Relaxed structures: R-3c RhF3(01-12) on Pnma LaBO3(101)

2 cells of RhF3(01-12) on 1 of LaBO3(101), with [01-1-1] along [010]; the film is strained by +4.2% and −3.8% in the plane and +0.5% along its normal. The learned potential PET-MAD placed the film on the substrate, for up to three pairs of terminations. DFT then relaxed up to 6 Å on each side of the interface, with the rest of the substrate held and the rest of the film rigid, and the same atoms of each slab alone.

The interface (16 B, 84 F, 16 La, 48 O and 28 Rh atoms), relaxed in r2SCAN+rVV10:
192
Lattice="5.1083 0 0 0 10.0764 0 0 0 57.6" pbc="T T F"
O 2.606 9.908 7.032
O 5.049 9.9 7.027
B 3.83 0.333 7.371
La 1.274 1.937 7.496
O 0.097 4.09 7.833
O 2.449 4.072 7.859
O 3.836 1.513 8.124
B 1.275 4.732 8.091
La 1.276 8.255 8.145
O 3.832 7.54 8.7
O 1.282 5.943 8.764
La 3.829 5.213 9.522
B 3.832 8.566 9.6
O 1.279 1.774 9.783
O 2.65 9.143 10.009
O 5.015 9.141 10.008
La 3.833 1.369 10.546
B 1.279 2.987 10.456
O 0.093 3.537 10.849
O 2.465 3.531 10.862
O 2.644 6.494 11.678
O 5.018 6.494 11.677
La 1.278 8.622 12.035
B 3.831 7.037 12.106
O 0.091 0.855 12.521
O 2.463 0.855 12.521
La 1.277 4.754 12.82
O 3.831 8.205 12.825
B 1.277 1.437 12.903
O 3.831 4.145 13.515
O 1.277 2.506 13.761
B 3.831 5.214 14.372
La 3.831 1.897 14.455
O 1.277 8.523 14.451
O 2.645 5.797 14.755
O 5.018 5.797 14.755
B 1.277 9.69 15.169
La 3.831 8.074 15.258
O 0.091 0.17 15.59
O 2.463 0.17 15.59
O 2.645 3.136 16.431
O 5.018 3.136 16.431
La 1.277 5.308 16.763
B 3.831 3.692 16.852
O 0.091 7.585 17.266
O 2.463 7.585 17.266
La 1.277 1.408 17.566
O 3.831 4.859 17.57
B 1.277 8.168 17.649
O 3.831 0.799 18.26
O 1.277 9.237 18.506
B 3.831 1.868 19.118
O 1.277 5.177 19.196
La 3.831 8.628 19.201
O 2.645 2.451 19.5
O 5.018 2.451 19.5
B 1.279 6.338 19.93
La 3.822 4.737 19.978
O 0.103 6.916 20.349
O 2.468 6.88 20.363
O 5.048 9.817 21.1
O 2.68 9.829 21.367
La 1.29 1.984 21.533
B 3.911 0.299 21.614
O 0.146 4.325 21.796
O 2.497 4.155 22.117
O 4.006 1.502 22.286
B 1.297 4.793 22.374
La 1.242 8.071 22.387
O 1.241 5.861 23.215
O 3.661 7.379 23.248
La 3.954 5.104 23.944
O 1.673 1.455 24.009
O 4.944 9.15 24.082
O 0.444 3.422 24.193
B 3.898 8.278 24.267
La 3.964 1.099 24.618
B 1.504 2.699 24.611
O 2.905 8.473 25.229
O 2.64 3.153 25.365
F 0.049 6.762 25.474
F 0.237 2.247 26.147
F 4.556 4.581 26.641
F 2.085 5.337 26.683
F 4.717 9.743 26.795
F 2.169 0.467 26.85
Rh 3.036 8.777 27.22
Rh 0.414 6.21 27.295
Rh 2.933 3.675 27.358
Rh 0.491 1.213 27.698
F 1.327 7.901 27.74
F 3.845 7.07 27.805
F 3.856 2.044 28.136
F 1.358 2.88 28.248
F 0.712 5.409 29.119
F 3.289 4.422 29.185
F 3.223 9.388 29.161
F 0.703 0.133 29.316
F 2.574 6.961 30.339
F 0.021 7.758 30.346
F 2.598 1.882 30.431
F 0.034 2.715 30.428
Rh 0.916 1.04 31.031
Rh 3.461 3.579 30.989
Rh 0.91 6.106 30.969
Rh 3.459 8.614 30.969
F 4.348 0.202 31.603
F 1.784 4.426 31.591
F 4.348 5.24 31.603
F 1.784 9.464 31.591
F 1.152 1.876 32.774
F 3.662 2.761 32.779
F 1.152 6.914 32.774
F 3.662 7.8 32.779
F 0.448 4.441 33.946
F 0.448 9.48 33.946
F 3.017 0.211 33.963
F 3.017 5.249 33.963
Rh 1.34 1.058 34.569
Rh 3.895 3.578 34.568
Rh 1.34 6.097 34.569
Rh 3.895 8.616 34.568
F 4.771 1.907 35.173
F 2.227 2.721 35.185
F 4.771 6.945 35.173
F 2.227 7.759 35.185
F 1.54 0.242 36.362
F 4.139 4.395 36.356
F 1.54 5.28 36.362
F 4.139 9.433 36.356
F 3.435 1.922 37.528
F 0.896 2.73 37.545
F 3.435 6.961 37.528
F 0.896 7.768 37.545
Rh 1.774 1.059 38.15
Rh 4.328 3.578 38.151
Rh 1.774 6.097 38.15
Rh 4.328 8.616 38.151
F 0.106 0.202 38.767
F 2.651 4.426 38.755
F 0.106 5.24 38.767
F 2.651 9.464 38.755
F 2.018 1.876 39.938
F 4.528 2.761 39.943
F 2.018 6.914 39.938
F 4.528 7.8 39.943
F 3.884 0.211 41.127
F 1.314 4.441 41.11
F 3.884 5.249 41.127
F 1.314 9.48 41.11
Rh 2.207 1.058 41.733
Rh 4.762 3.578 41.732
Rh 2.207 6.097 41.733
Rh 4.762 8.616 41.732
F 0.529 1.907 42.337
F 3.094 2.721 42.349
F 0.529 6.945 42.337
F 3.094 7.759 42.349
F 2.407 0.242 43.525
F 5.006 4.395 43.52
F 2.407 5.28 43.525
F 5.006 9.433 43.52
F 4.301 1.922 44.692
F 1.763 2.73 44.709
F 4.301 6.961 44.692
F 1.763 7.768 44.709
Rh 2.637 1.067 45.311
Rh 0.086 3.582 45.318
Rh 2.637 6.105 45.311
Rh 0.086 8.62 45.318
F 0.964 0.215 45.922
F 3.516 4.436 45.912
F 0.964 5.253 45.922
F 3.516 9.475 45.912
F 2.849 1.856 47.099
F 0.294 2.733 47.1
F 2.849 6.895 47.099
F 0.294 7.771 47.1
F 4.742 0.126 48.31
F 2.175 4.343 48.291
F 4.742 5.164 48.31
F 2.175 9.381 48.291
Rh 3.064 0.956 48.906
Rh 0.498 3.473 48.909
Rh 3.064 5.994 48.906
Rh 0.498 8.511 48.909
F 1.407 1.828 49.557
F 3.962 2.586 49.554
F 1.407 6.866 49.557
F 3.962 7.625 49.554
F 3.297 0.161 50.59
F 3.297 5.199 50.59

The strained slab of R-3c RhF3(01-12) alone (84 F and 28 Rh atoms), relaxed in r2SCAN+rVV10:
112
Lattice="5.1083 0 0 0 10.0764 0 0 0 38.4" pbc="T T F"
F 0.234 2.011 6.783
F 0.234 7.051 6.783
F 2.131 0.306 7.814
F 4.674 4.601 7.811
F 2.132 5.345 7.813
F 4.674 9.639 7.811
Rh 0.481 1.19 8.459
Rh 3.044 3.714 8.471
Rh 0.481 6.229 8.459
Rh 3.044 8.753 8.471
F 3.914 2.033 9.067
F 1.38 2.839 9.088
F 3.915 7.072 9.067
F 1.38 7.878 9.089
F 0.696 0.268 10.26
F 3.256 4.45 10.257
F 0.696 5.306 10.26
F 3.255 9.489 10.257
F 2.598 1.919 11.434
F 0.041 2.739 11.441
F 2.598 6.957 11.434
F 0.041 7.777 11.44
Rh 0.92 1.066 12.038
Rh 3.471 3.588 12.036
Rh 0.92 6.104 12.038
Rh 3.471 8.626 12.036
F 1.794 4.44 12.641
F 1.794 9.478 12.641
F 4.358 0.215 12.653
F 4.358 5.254 12.653
F 1.162 1.889 13.823
F 3.671 2.775 13.829
F 1.162 6.928 13.823
F 3.671 7.813 13.829
F 3.027 0.225 15.012
F 0.458 4.455 14.995
F 3.027 5.263 15.012
F 0.458 9.493 14.995
Rh 1.35 1.072 15.618
Rh 3.905 3.592 15.618
Rh 1.35 6.111 15.618
Rh 3.905 8.63 15.618
F 4.781 1.921 16.223
F 2.237 2.735 16.235
F 4.781 6.959 16.223
F 2.237 7.773 16.235
F 1.55 0.256 17.411
F 4.149 4.409 17.405
F 1.55 5.294 17.411
F 4.149 9.447 17.405
F 3.445 1.936 18.577
F 0.906 2.744 18.594
F 3.445 6.974 18.577
F 0.906 7.782 18.594
Rh 1.784 1.073 19.2
Rh 4.337 3.591 19.2
Rh 1.784 6.111 19.2
Rh 4.337 8.63 19.2
F 0.116 0.215 19.817
F 2.66 4.44 19.805
F 0.116 5.254 19.817
F 2.66 9.478 19.805
F 2.028 1.889 20.987
F 4.538 2.775 20.993
F 2.028 6.928 20.987
F 4.538 7.813 20.993
F 3.893 0.225 22.176
F 1.324 4.455 22.159
F 3.893 5.263 22.176
F 1.324 9.493 22.159
Rh 2.216 1.072 22.782
Rh 4.771 3.592 22.782
Rh 2.216 6.111 22.782
Rh 4.771 8.63 22.782
F 0.539 1.921 23.387
F 3.103 2.735 23.399
F 0.539 6.959 23.387
F 3.103 7.773 23.399
F 2.417 0.256 24.575
F 5.016 4.409 24.569
F 2.417 5.294 24.575
F 5.016 9.447 24.569
F 4.311 1.936 25.741
F 4.311 6.974 25.741
F 1.772 2.744 25.758
F 1.772 7.782 25.758
Rh 2.647 1.08 26.361
Rh 0.096 3.596 26.368
Rh 2.647 6.119 26.361
Rh 0.096 8.634 26.368
F 0.974 0.229 26.971
F 3.526 4.45 26.961
F 0.974 5.267 26.971
F 3.526 9.489 26.961
F 2.858 1.87 28.148
F 0.304 2.747 28.149
F 2.858 6.909 28.148
F 0.304 7.785 28.149
F 2.185 4.357 29.34
F 2.185 9.395 29.34
F 4.752 0.14 29.36
F 4.752 5.178 29.36
Rh 3.074 0.97 29.955
Rh 0.507 3.487 29.959
Rh 3.074 6.008 29.955
Rh 0.507 8.525 29.959
F 1.416 1.841 30.606
F 3.972 2.6 30.604
F 1.416 6.88 30.606
F 3.972 7.638 30.604
F 3.307 0.175 31.639
F 3.307 5.213 31.639
